Relaxed crystal structures

CsCd4P3 (P4/mmm), relaxed in r2SCAN:
{"group": "P4/mmm", "cell": {"a": 4.439, "c": 10.705}, "sites": [["Cs", "1a", 0, 0, 0], ["Cd", "4i", 0, 0.5, 0.3399], ["P", "1b", 0, 0, 0.5], ["P", "2h", 0.5, 0.5, 0.2098]]}
